Relaxed structures: Pm-3m CoAl(100) on P4/mmm TiAl(110)

2 cells of CoAl(100) on 1 of TiAl(110), with [01-1] along [1-10]; the film is strained by +2.0% and −0.4% in the plane and −0.2% along its normal. The learned potential PET-MAD placed the film on the substrate, for up to three pairs of terminations. DFT then relaxed up to 6 Å on each side of the interface, with the rest of the substrate held and the rest of the film rigid, and the same atoms of each slab alone.

The interface (16 Al, 10 Co and 6 Ti atoms), relaxed in r2SCAN+rVV10:
32
Lattice="3.9686 0 0 0 4.0613 0 0 0 38.4" pbc="T T F"
Al 3.966 2.028 7.256
Ti 1.981 4.061 7.255
Al 1.984 2.029 9.188
Ti 0.001 4.059 9.224
Ti 1.984 0 11.193
Al 3.968 2.03 11.188
Al 1.983 2.03 13.164
Ti 3.968 4.061 13.165
Ti 1.983 0 15.124
Al 3.968 2.03 15.156
Ti 3.968 0 17.107
Al 1.983 2.03 17.159
Co 1.983 0 18.604
Co 3.967 2.03 18.666
Al 3.967 0 20.047
Al 1.983 2.03 20.042
Co 1.983 0 21.459
Co 3.967 2.031 21.472
Al 3.967 0 22.868
Al 1.983 2.031 22.867
Co 1.983 0 24.275
Co 3.967 2.031 24.275
Al 3.967 0 25.681
Al 1.983 2.031 25.681
Co 1.984 0 27.078
Co 0 2.03 27.078
Al 1.983 2.03 28.462
Al 3.967 4.06 28.462
Co 3.967 2.028 29.913
Co 1.983 4.059 29.913
Al 1.981 2.029 31.224
Al 3.966 4.06 31.224

The strained slab of Pm-3m CoAl(100) alone (10 Al and 10 Co atoms), relaxed in r2SCAN+rVV10:
20
Lattice="3.9686 0 0 0 4.0613 0 0 0 25.6" pbc="T T F"
Co 1.982 0.001 6.567
Co 3.967 2.032 6.567
Al 3.966 0.001 7.802
Al 1.983 2.032 7.802
Co 1.982 0.001 9.271
Co 3.967 2.032 9.271
Al 3.967 0.001 10.637
Al 1.982 2.032 10.637
Co 1.982 0.001 12.059
Co 3.967 2.032 12.059
Al 3.967 0.001 13.465
Al 1.982 2.032 13.465
Co 1.983 0.001 14.862
Co 3.968 2.032 14.862
Al 3.966 0 16.245
Al 1.982 2.031 16.245
Co 3.966 2.03 17.697
Co 1.982 4.06 17.697
Al 3.965 0 19.008
Al 1.981 2.031 19.008
